Relaxed crystal structures

Rb2SnO3 (Cmcm), relaxed in r2SCAN:
{"group": "Cmcm", "cell": {"a": 10.663, "b": 7.473, "c": 5.767}, "sites": [["Rb", "8g", 0.1607, 0.1424, 0.25], ["Sn", "4c", 0, 0.5862, 0.25], ["O", "4c", 0, 0.8452, 0.25], ["O", "8e", 0.3746, 0, 0]]}

Tl2SnO3 (Pnma), relaxed in r2SCAN:
{"group": "Pnma", "cell": {"a": 10.265, "b": 3.247, "c": 12.603}, "sites": [["Tl", "4c", 0.1416, 0.25, 0.1063], ["Tl", "4c", 0.2975, 0.25, 0.3469], ["Sn", "4c", 0.0348, 0.25, 0.6102], ["O", "4c", 0.049, 0.25, 0.3115], ["O", "4c", 0.2046, 0.25, 0.692], ["O", "4c", 0.3945, 0.25, 0.0123]]}

Cs2PbO3 (Cmcm), relaxed in r2SCAN:
{"group": "Cmcm", "cell": {"a": 11.381, "b": 7.843, "c": 6.087}, "sites": [["Cs", "8g", 0.1627, 0.1459, 0.25], ["Pb", "4c", 0, 0.5889, 0.25], ["O", "4c", 0, 0.849, 0.25], ["O", "8e", 0.3757, 0, 0]]}

Na2CO3 (P63/mmc), relaxed in r2SCAN:
{"group": "P6_3/mmc", "cell": {"a": 5.216, "c": 6.132}, "sites": [["Na", "2a", 0, 0, 0], ["Na", "2c", "1/3", "2/3", 0.25], ["C", "2d", "1/3", "2/3", 0.75], ["O", "6h", 0.809, 0.618, 0.25]]}

K2SnO3 (Pnma), relaxed in r2SCAN:
{"group": "Pnma", "cell": {"a": 5.756, "b": 10.344, "c": 7.035}, "sites": [["K", "8d", 0.2334, 0.0879, 0.1135], ["Sn", "4c", 0.2683, 0.25, 0.6602], ["O", "4c", 0.3401, 0.25, 0.392], ["O", "8d", 0.0075, 0.1207, 0.7262]]}

Cs2SnO3 (Cmcm), relaxed in r2SCAN:
{"group": "Cmcm", "cell": {"a": 11.279, "b": 7.801, "c": 5.829}, "sites": [["Cs", "8g", 0.1616, 0.1461, 0.25], ["Sn", "4c", 0, 0.5826, 0.25], ["O", "4c", 0, 0.8322, 0.25], ["O", "8e", 0.382, 0, 0]]}

Li2SnO3 (C2/c), relaxed in r2SCAN:
{"group": "C2/c", "cell": {"a": 5.287, "b": 9.182, "c": 9.984, "beta": 100.33}, "sites": [["Li", "4c", 0.25, 0.25, 0], ["Li", "4e", 0, 0.5852, 0.25], ["Li", "8f", 0.2354, 0.4222, 0.4991], ["Sn", "4e", 0, 0.2497, 0.25], ["Sn", "4e", 0, 0.9172, 0.25], ["O", "8f", 0.1108, 0.0832, 0.1331], ["O", "8f", 0.1346, 0.4076, 0.1305], ["O", "8f", 0.1362, 0.2404, 0.6331]]}

Tl2TiO3 (Pnma), relaxed in r2SCAN:
{"group": "Pnma", "cell": {"a": 12.559, "b": 3.793, "c": 9.744}, "sites": [["Tl", "4c", 0.1019, 0.25, 0.1393], ["Tl", "4c", 0.1538, 0.25, 0.7628], ["Ti", "4c", 0.4037, 0.25, 0.9645], ["O", "4c", 0.0546, 0.25, 0.4617], ["O", "4c", 0.3036, 0.25, 0.0937], ["O", "4c", 0.3448, 0.25, 0.7938]]}

Tl2SnO3 (Pnma), relaxed in r2SCAN:
{"group": "Pnma", "cell": {"a": 12.843, "b": 4.021, "c": 10.18}, "sites": [["Tl", "4c", 0.1205, 0.25, 0.1664], ["Tl", "4c", 0.1442, 0.25, 0.7896], ["Sn", "4c", 0.3981, 0.25, 0.9858], ["O", "4c", 0.0593, 0.25, 0.49], ["O", "4c", 0.3127, 0.25, 0.144], ["O", "4c", 0.3347, 0.25, 0.8119]]}
